Relaxed structures from a DFT study of Cl2 adsorbed on 4H-SiC(0001), with one OH on each top Si atom

They can include metastable forms and reference structures, such as a clean host or a free molecule. Learned potentials proposed many of the starting structures, and made any amorphous part.

A slab (C48Cl2H24O12Si48), relaxed in r2SCAN+rVV10 with the first 36 atoms held:
134
Lattice="10.6518 0 0 -5.3259 9.2248 0 0 0 28" pbc="T T F"
H 0 0 5
H 5.326 0 5
H 2.663 1.538 5
H 7.989 1.538 5
H 0 3.075 5
H 5.326 3.075 5
H -2.663 4.613 5
H 2.663 4.613 5
H 0 6.15 5
H 5.326 6.15 5
H -2.663 7.688 5
H 2.663 7.688 5
C 0 0 6.098
C 5.326 0 6.098
C 2.663 1.537 6.098
C 7.989 1.537 6.098
C 0 3.075 6.098
C 5.326 3.075 6.098
C -2.663 4.612 6.098
C 2.663 4.612 6.098
C 0 6.15 6.098
C 5.326 6.15 6.098
C -2.663 7.687 6.098
C 2.663 7.687 6.098
Si 3.551 0 6.729
Si 8.877 0 6.729
Si 0.888 1.537 6.729
Si 6.213 1.537 6.729
Si -1.775 3.075 6.729
Si 3.551 3.075 6.729
Si 0.888 4.612 6.729
Si 6.213 4.612 6.729
Si -1.775 6.15 6.729
Si 3.551 6.15 6.729
Si -4.438 7.687 6.729
Si 0.888 7.687 6.729
C 3.551 0.001 8.617
C 8.877 0.001 8.617
C 0.888 1.536 8.617
C 6.213 1.536 8.617
C -1.775 3.076 8.617
C 3.551 3.076 8.617
C 0.888 4.611 8.617
C 6.213 4.611 8.617
C -1.775 6.151 8.617
C 3.551 6.151 8.617
C 0.888 7.686 8.617
C 6.214 7.685 8.618
Si 2.663 1.539 9.246
Si 7.989 1.539 9.246
Si 0 3.073 9.246
Si 5.326 3.074 9.247
Si -2.663 4.614 9.246
Si 2.664 4.614 9.247
Si 0 6.148 9.246
Si 5.326 6.148 9.248
Si -2.663 7.688 9.247
Si 2.663 7.689 9.246
Si -5.326 9.223 9.247
Si 0 9.223 9.247
C 2.663 1.541 11.13
C 7.989 1.542 11.129
C 0 3.07 11.129
C 5.326 3.071 11.132
C -2.662 4.617 11.129
C 2.664 4.616 11.131
C 0 6.146 11.129
C 5.326 6.144 11.132
C -2.663 7.691 11.13
C 2.664 7.692 11.13
C 0 9.22 11.13
C 5.326 9.22 11.13
Si 1.775 0.006 11.765
Si 7.101 0.006 11.765
Si 4.439 1.531 11.765
Si 9.764 1.531 11.764
Si 1.775 3.08 11.764
Si 7.102 3.081 11.765
Si -0.887 4.606 11.764
Si 4.438 4.606 11.769
Si -3.55 6.155 11.766
Si 1.775 6.157 11.763
Si -0.888 7.681 11.765
Si 4.439 7.681 11.766
C 1.781 0.016 13.656
C 7.107 0.017 13.656
C 4.444 1.52 13.657
C 9.77 1.52 13.655
C 1.78 3.09 13.656
C 7.108 3.092 13.655
C -0.882 4.596 13.655
C 4.442 4.595 13.666
C -3.545 6.165 13.657
C 1.78 6.168 13.654
C -0.883 7.671 13.657
C 4.444 7.67 13.658
Si 2.676 1.555 14.265
Si 8.002 1.557 14.266
Si 0.011 3.055 14.267
Si 5.341 3.052 14.268
Si -2.65 4.631 14.267
Si 2.67 4.63 14.261
Si 0.011 6.131 14.262
Si 5.339 6.132 14.27
Si -2.651 7.706 14.267
Si 2.675 7.708 14.265
Si -5.313 9.206 14.266
Si 0.013 9.205 14.267
O 2.789 1.628 15.91
O 8.108 1.631 15.913
O 0.115 2.983 15.914
O 5.465 2.98 15.913
O -2.539 4.706 15.913
O 2.719 4.734 15.918
O 0.127 6.054 15.911
O 5.463 6.069 15.917
O -2.543 7.781 15.914
O 2.78 7.78 15.914
O -5.207 9.137 15.914
O 0.12 9.132 15.914
H 1.992 1.968 16.345
H 7.311 1.998 16.327
H -0.684 2.624 16.33
H 1.911 5.146 16.274
H 7.314 5.062 16.333
H -0.666 5.688 16.334
H -3.344 8.132 16.333
H 1.984 8.146 16.329
H -0.683 8.785 16.333
H 4.642 8.79 16.333
H 4.685 2.616 16.36
H 4.665 5.757 16.367
Cl 3.288 3.821 18.352
Cl 3.697 3.255 20.235

A slab (C48Cl2H24O12Si48), relaxed in r2SCAN+rVV10 with the first 36 atoms held:
134
Lattice="10.6518 0 0 -5.3259 9.2248 0 0 0 28" pbc="T T F"
H 0 0 5
H 5.326 0 5
H 2.663 1.538 5
H 7.989 1.538 5
H 0 3.075 5
H 5.326 3.075 5
H -2.663 4.613 5
H 2.663 4.613 5
H 0 6.15 5
H 5.326 6.15 5
H -2.663 7.688 5
H 2.663 7.688 5
C 0 0 6.098
C 5.326 0 6.098
C 2.663 1.537 6.098
C 7.989 1.537 6.098
C 0 3.075 6.098
C 5.326 3.075 6.098
C -2.663 4.612 6.098
C 2.663 4.612 6.098
C 0 6.15 6.098
C 5.326 6.15 6.098
C -2.663 7.687 6.098
C 2.663 7.687 6.098
Si 3.551 0 6.729
Si 8.877 0 6.729
Si 0.888 1.537 6.729
Si 6.213 1.537 6.729
Si -1.775 3.075 6.729
Si 3.551 3.075 6.729
Si 0.888 4.612 6.729
Si 6.213 4.612 6.729
Si -1.775 6.15 6.729
Si 3.551 6.15 6.729
Si -4.438 7.687 6.729
Si 0.888 7.687 6.729
C 3.551 0.001 8.617
C 8.877 0.001 8.617
C 0.888 1.536 8.616
C 6.214 1.536 8.617
C -1.775 3.076 8.617
C 3.551 3.076 8.617
C 0.888 4.611 8.616
C 6.214 4.611 8.617
C -1.775 6.151 8.617
C 3.551 6.151 8.617
C -4.438 7.686 8.616
C 0.888 7.686 8.617
Si 2.663 1.539 9.245
Si 7.989 1.539 9.247
Si 0 3.073 9.245
Si 5.326 3.074 9.246
Si -2.663 4.614 9.246
Si 2.664 4.614 9.246
Si 0.001 6.148 9.246
Si 5.326 6.148 9.246
Si -2.663 7.689 9.245
Si 2.663 7.689 9.247
Si -5.325 9.223 9.246
Si 0.001 9.223 9.246
C 2.664 1.542 11.128
C 7.989 1.541 11.131
C 0.001 3.07 11.128
C 5.327 3.071 11.129
C -2.662 4.617 11.129
C 2.664 4.617 11.129
C 0.001 6.145 11.128
C 5.326 6.145 11.129
C -2.662 7.691 11.128
C 2.663 7.692 11.131
C 0.001 9.22 11.13
C 5.327 9.22 11.128
Si 1.776 0.006 11.763
Si 7.102 0.006 11.768
Si 4.439 1.532 11.763
Si 9.766 1.531 11.763
Si 1.776 3.081 11.763
Si 7.102 3.081 11.764
Si -0.887 4.606 11.764
Si 4.439 4.606 11.765
Si -3.55 6.156 11.763
Si 1.776 6.156 11.765
Si -0.887 7.68 11.761
Si 4.439 7.681 11.765
C 1.782 0.017 13.654
C 7.106 0.017 13.666
C 4.444 1.522 13.653
C 9.773 1.52 13.652
C 1.782 3.092 13.654
C 7.108 3.092 13.655
C -0.881 4.595 13.655
C 4.445 4.595 13.656
C -3.545 6.166 13.655
C 1.782 6.167 13.657
C -0.882 7.669 13.652
C 4.444 7.671 13.656
Si 2.675 1.557 14.265
Si 8.006 1.56 14.265
Si 0.014 3.055 14.264
Si 5.339 3.055 14.265
Si -2.65 4.632 14.265
Si 2.676 4.631 14.265
Si 0.013 6.129 14.264
Si 5.339 6.13 14.266
Si -2.651 7.706 14.26
Si 2.677 7.705 14.269
Si -5.312 9.205 14.265
Si 0.007 9.206 14.258
O 2.779 1.63 15.912
O 8.136 1.639 15.909
O 0.12 2.98 15.911
O 5.451 2.974 15.911
O -2.544 4.707 15.913
O 2.782 4.701 15.913
O 0.118 6.057 15.912
O 5.449 6.054 15.913
O -2.537 7.784 15.91
O 2.802 7.767 15.916
O -5.2 9.131 15.912
O 0.052 9.106 15.914
H 1.98 1.993 16.326
H -0.676 2.609 16.324
H 4.653 2.626 16.338
H 1.98 5.052 16.331
H 7.307 5.064 16.329
H -0.678 5.692 16.329
H 4.648 5.702 16.332
H -3.329 8.154 16.329
H -0.755 8.697 16.273
H 4.652 8.778 16.333
H 7.358 2.01 16.354
H 2.006 8.078 16.371
Cl 6.171 0.608 18.334
Cl 6.807 1.02 20.194

A slab (C48Cl2H24O12Si48), relaxed in r2SCAN+rVV10 with the first 36 atoms held:
134
Lattice="10.6518 0 0 -5.3259 9.2248 0 0 0 28" pbc="T T F"
H 0 0 5
H 5.326 0 5
H 2.663 1.538 5
H 7.989 1.538 5
H 0 3.075 5
H 5.326 3.075 5
H -2.663 4.613 5
H 2.663 4.613 5
H 0 6.15 5
H 5.326 6.15 5
H -2.663 7.688 5
H 2.663 7.688 5
C 0 0 6.098
C 5.326 0 6.098
C 2.663 1.537 6.098
C 7.989 1.537 6.098
C 0 3.075 6.098
C 5.326 3.075 6.098
C -2.663 4.612 6.098
C 2.663 4.612 6.098
C 0 6.15 6.098
C 5.326 6.15 6.098
C -2.663 7.687 6.098
C 2.663 7.687 6.098
Si 3.551 0 6.729
Si 8.877 0 6.729
Si 0.888 1.537 6.729
Si 6.213 1.537 6.729
Si -1.775 3.075 6.729
Si 3.551 3.075 6.729
Si 0.888 4.612 6.729
Si 6.213 4.612 6.729
Si -1.775 6.15 6.729
Si 3.551 6.15 6.729
Si -4.438 7.687 6.729
Si 0.888 7.687 6.729
C 3.551 0.001 8.617
C 8.877 0.001 8.617
C 0.888 1.537 8.617
C 6.214 1.536 8.617
C -1.775 3.076 8.617
C 3.551 3.076 8.617
C 0.888 4.611 8.617
C 6.214 4.611 8.617
C -1.775 6.151 8.617
C 3.551 6.151 8.617
C -4.438 7.686 8.617
C 0.888 7.686 8.617
Si 2.663 1.539 9.246
Si 7.989 1.539 9.246
Si 0 3.074 9.247
Si 5.326 3.073 9.246
Si -2.662 4.614 9.246
Si 2.663 4.614 9.246
Si 0 6.148 9.247
Si 5.326 6.149 9.245
Si -2.663 7.689 9.246
Si 2.663 7.689 9.246
Si -5.326 9.223 9.246
Si 0 9.223 9.246
C 2.663 1.542 11.129
C 7.989 1.542 11.129
C 0 3.071 11.131
C 5.326 3.07 11.128
C -2.663 4.617 11.13
C 2.663 4.617 11.129
C 0 6.145 11.131
C 5.326 6.146 11.128
C -2.662 7.693 11.129
C 2.663 7.692 11.13
C 0 9.22 11.129
C 5.326 9.22 11.129
Si 1.775 0.007 11.764
Si 7.101 0.006 11.765
Si 4.438 1.531 11.764
Si 9.764 1.531 11.765
Si 1.776 3.082 11.764
Si 7.101 3.081 11.763
Si -0.888 4.606 11.768
Si 4.439 4.606 11.763
Si -3.551 6.157 11.761
Si 1.775 6.156 11.765
Si -0.887 7.681 11.765
Si 4.438 7.681 11.764
C 1.781 0.018 13.655
C 7.107 0.017 13.656
C 4.444 1.521 13.654
C 9.77 1.521 13.656
C 1.782 3.093 13.654
C 7.106 3.091 13.653
C -0.884 4.595 13.666
C 4.444 4.596 13.654
C -3.546 6.169 13.651
C 1.78 6.167 13.657
C -0.882 7.671 13.657
C 4.443 7.671 13.656
Si 2.676 1.558 14.265
Si 8.001 1.558 14.265
Si 0.015 3.053 14.267
Si 5.337 3.055 14.265
Si -2.657 4.632 14.257
Si 2.676 4.632 14.265
Si 0.013 6.132 14.27
Si 5.337 6.131 14.26
Si -2.651 7.709 14.264
Si 2.675 7.707 14.266
Si -5.314 9.206 14.266
Si 0.012 9.207 14.266
O 2.782 1.632 15.912
O 8.113 1.638 15.911
O 0.141 2.976 15.911
O 5.441 2.982 15.912
O -2.614 4.735 15.914
O 2.788 4.707 15.912
O 0.137 6.069 15.917
O 5.452 6.054 15.91
O -2.546 7.78 15.912
O 2.784 7.784 15.913
O -5.208 9.13 15.913
O 0.118 9.136 15.913
H 1.986 2.002 16.326
H 7.315 1.988 16.339
H 4.643 2.618 16.327
H 1.99 5.064 16.333
H 7.229 5.146 16.268
H 4.66 5.683 16.33
H -3.342 8.147 16.329
H 1.984 8.137 16.332
H -0.683 8.785 16.332
H 4.644 8.774 16.33
H -0.639 2.608 16.355
H -0.658 5.757 16.371
Cl -1.907 4.014 18.35
Cl -1.382 3.61 20.246

A slab (C48Cl2H24O12Si48), relaxed in r2SCAN+rVV10 with the first 36 atoms held:
134
Lattice="10.6518 0 0 -5.3259 9.2248 0 0 0 28" pbc="T T F"
H 0 0 5
H 5.326 0 5
H 2.663 1.538 5
H 7.989 1.538 5
H 0 3.075 5
H 5.326 3.075 5
H -2.663 4.613 5
H 2.663 4.613 5
H 0 6.15 5
H 5.326 6.15 5
H -2.663 7.688 5
H 2.663 7.688 5
C 0 0 6.098
C 5.326 0 6.098
C 2.663 1.537 6.098
C 7.989 1.537 6.098
C 0 3.075 6.098
C 5.326 3.075 6.098
C -2.663 4.612 6.098
C 2.663 4.612 6.098
C 0 6.15 6.098
C 5.326 6.15 6.098
C -2.663 7.687 6.098
C 2.663 7.687 6.098
Si 3.551 0 6.729
Si 8.877 0 6.729
Si 0.888 1.537 6.729
Si 6.213 1.537 6.729
Si -1.775 3.075 6.729
Si 3.551 3.075 6.729
Si 0.888 4.612 6.729
Si 6.213 4.612 6.729
Si -1.775 6.15 6.729
Si 3.551 6.15 6.729
Si -4.438 7.687 6.729
Si 0.888 7.687 6.729
C 3.551 0.001 8.617
C 8.877 0.001 8.617
C 0.888 1.536 8.617
C 6.214 1.536 8.617
C -1.775 3.076 8.617
C 3.551 3.076 8.617
C 0.888 4.611 8.617
C 6.214 4.611 8.617
C -1.775 6.151 8.617
C 3.551 6.151 8.617
C -4.438 7.686 8.617
C 0.888 7.686 8.617
Si 2.663 1.539 9.246
Si 7.989 1.539 9.246
Si 0 3.073 9.246
Si 5.326 3.073 9.246
Si -2.663 4.614 9.246
Si 2.663 4.614 9.246
Si 0 6.148 9.246
Si 5.326 6.148 9.246
Si -2.663 7.689 9.246
Si 2.663 7.689 9.246
Si -5.326 9.223 9.246
Si 0 9.223 9.246
C 2.664 1.542 11.129
C 7.989 1.542 11.129
C 0.001 3.07 11.129
C 5.326 3.07 11.13
C -2.663 4.617 11.129
C 2.663 4.617 11.129
C 0 6.146 11.13
C 5.326 6.145 11.129
C -2.663 7.692 11.129
C 2.664 7.692 11.129
C 0 9.22 11.13
C 5.326 9.221 11.128
Si 1.776 0.007 11.763
Si 7.102 0.006 11.764
Si 4.439 1.531 11.764
Si 9.764 1.531 11.764
Si 1.776 3.082 11.764
Si 7.102 3.081 11.765
Si -0.887 4.606 11.764
Si 4.439 4.606 11.764
Si -3.55 6.156 11.763
Si 1.776 6.157 11.763
Si -0.888 7.681 11.765
Si 4.439 7.681 11.763
C 1.781 0.018 13.654
C 7.107 0.017 13.656
C 4.444 1.52 13.656
C 9.77 1.521 13.655
C 1.781 3.092 13.656
C 7.107 3.092 13.657
C -0.882 4.595 13.655
C 4.444 4.595 13.656
C -3.545 6.166 13.654
C 1.782 6.168 13.655
C -0.883 7.67 13.658
C 4.445 7.67 13.653
Si 2.676 1.557 14.264
Si 8.002 1.557 14.266
Si 0.013 3.055 14.265
Si 5.339 3.055 14.265
Si -2.65 4.633 14.265
Si 2.675 4.633 14.265
Si 0.013 6.13 14.263
Si 5.339 6.13 14.264
Si -2.653 7.707 14.264
Si 2.677 7.707 14.263
Si -5.313 9.206 14.262
Si 0.013 9.205 14.267
O 2.777 1.633 15.914
O 8.108 1.633 15.914
O 0.116 2.978 15.913
O 5.44 2.98 15.914
O -2.547 4.713 15.914
O 2.778 4.71 15.915
O 0.126 6.051 15.909
O 5.438 6.051 15.913
O -2.571 7.786 15.913
O 2.794 7.782 15.911
O -5.211 9.127 15.912
O 0.123 9.135 15.913
H 1.98 2.007 16.322
H 7.306 1.988 16.328
H -0.684 2.614 16.325
H 4.643 2.608 16.324
H 1.981 5.082 16.325
H 7.304 5.079 16.322
H -0.674 5.704 16.334
H 4.64 5.676 16.317
H 1.993 8.121 16.341
H -3.372 8.172 16.303
H -0.669 8.777 16.344
H 4.641 8.757 16.317
Cl -0.779 7.51 18.756
Cl 1.205 7.463 18.9
